Relaxed structures: R-3m KPrTe2(10-14) on P42/mnm SnO2(100)

1 cell of KPrTe2(10-14) on 3 of SnO2(100), with [1-210] along [010]; the film is strained by +2.7% and −1.1% in the plane and +0.0% along its normal. The learned potential PET-MAD placed the film on the substrate, for up to three pairs of terminations. DFT then relaxed up to 6 Å on each side of the interface, with the rest of the substrate held and the rest of the film rigid, and the same atoms of each slab alone.

The interface (7 K, 48 O, 7 Pr, 24 Sn and 14 Te atoms), relaxed in r2SCAN+rVV10:
100
Lattice="0 4.7519 0 -9.6145 0 0 0 0 56" pbc="T T F"
O -6.41 1.725 7.33
O -3.206 1.725 7.33
O -0.001 1.725 7.33
Sn -8.013 2.321 8.364
Sn -4.808 2.321 8.364
Sn -1.603 2.321 8.364
O -6.41 3.425 9.223
O -3.205 3.425 9.223
O 0 3.425 9.223
O -8.013 0.973 9.881
O -4.809 0.973 9.881
O -1.604 0.973 9.881
Sn -6.411 0.005 10.766
Sn -3.206 0.005 10.766
Sn -0.001 0.005 10.766
O -8.013 3.822 11.674
O -4.809 3.822 11.674
O -1.604 3.822 11.674
O -6.41 1.451 12.225
O -3.205 1.451 12.225
O 0 1.451 12.225
Sn -8.012 2.376 13.138
Sn -4.807 2.376 13.138
Sn -1.602 2.376 13.138
O -6.41 3.3 14.061
O -3.205 3.3 14.061
O 0 3.3 14.061
O -8.012 0.923 14.59
O -4.807 0.923 14.59
O -1.602 0.923 14.59
Sn -6.41 0 15.514
Sn -3.205 0 15.514
Sn 0 0 15.514
O -8.012 3.828 16.437
O -4.807 3.828 16.437
O -1.602 3.828 16.437
O -6.41 1.452 16.966
O -3.205 1.452 16.966
O 0 1.452 16.966
Sn -8.012 2.376 17.89
Sn -4.807 2.376 17.89
Sn -1.602 2.376 17.89
O -6.41 3.3 18.813
O -3.205 3.3 18.813
O 0 3.3 18.813
O -8.012 0.923 19.342
O -4.807 0.923 19.342
O -1.602 0.923 19.342
Sn -6.41 0 20.266
Sn -3.205 0 20.266
Sn 0 0 20.266
O -8.018 3.809 21.135
O -4.796 3.812 21.162
O -1.607 3.818 21.197
O -0.038 1.434 21.741
O -6.394 1.385 21.767
O -3.182 1.452 21.76
Sn -8.038 2.358 22.557
Sn -4.762 2.401 22.642
Sn -1.616 2.411 22.731
O -6.434 3.346 23.362
O -9.57 3.376 23.501
O -3.214 3.398 23.625
O -8.049 1.078 24.163
O -4.794 1.058 24.184
O -1.57 1.05 24.274
Sn -6.42 4.751 24.746
Sn -9.58 4.677 25.053
Sn -3.208 0.005 25.269
O -5.038 3.816 25.862
O -7.854 3.953 25.936
O -1.505 3.869 26.001
Te -3.802 1.237 27.846
Pr -6.218 3.59 27.893
Te -8.347 1.262 28.366
K -1.277 3.559 28.485
Te -5.854 3.607 31.194
Pr -8.024 1.237 31.53
K -3.257 1.225 31.514
Te -0.613 3.615 31.754
Te -7.968 1.23 34.746
K -5.372 3.625 34.887
Pr -0.561 3.62 34.885
Te -2.77 1.263 35.027
Te -0.532 3.606 38.094
K -7.549 1.249 38.235
Pr -2.74 1.244 38.233
Te -4.948 3.639 38.374
Te -2.71 1.23 41.442
Pr -4.917 3.62 41.581
K -0.113 3.625 41.582
Te -7.126 1.263 41.722
Te -4.949 3.632 44.827
Pr -7.136 1.255 44.969
K -2.361 1.255 44.974
Te -9.372 3.632 45.005
Pr -9.519 3.634 48.121
Te -7.277 1.258 48.186
K -4.59 3.635 48.345
Te -1.958 1.256 48.501

The strained slab of R-3m KPrTe2(10-14) alone (7 K, 7 Pr and 14 Te atoms), relaxed in r2SCAN+rVV10:
28
Lattice="0 4.7519 0 -9.6145 0 0 0 0 33.6" pbc="T T F"
Te -3.701 1.268 6.571
K -1.042 3.643 6.66
Te -7.964 1.267 6.881
Pr -5.741 3.644 7
Pr -8.132 1.264 10.081
K -3.265 1.267 10.072
Te -5.899 3.641 10.066
Te -0.679 3.641 10.221
Te -8.114 1.251 13.308
K -5.517 3.645 13.449
Pr -0.707 3.641 13.447
Te -2.916 1.284 13.588
Te -0.677 3.627 16.656
K -7.695 1.269 16.796
Pr -2.885 1.265 16.795
Te -5.094 3.66 16.936
Te -2.855 1.251 20.004
Pr -5.063 3.641 20.142
K -0.259 3.645 20.144
Te -7.272 1.284 20.284
Te -5.095 3.653 23.388
Pr -7.282 1.276 23.531
K -2.507 1.276 23.536
Te -9.518 3.653 23.567
Te -7.422 1.279 26.748
Pr -0.051 3.655 26.683
K -4.736 3.656 26.907
Te -2.104 1.277 27.063
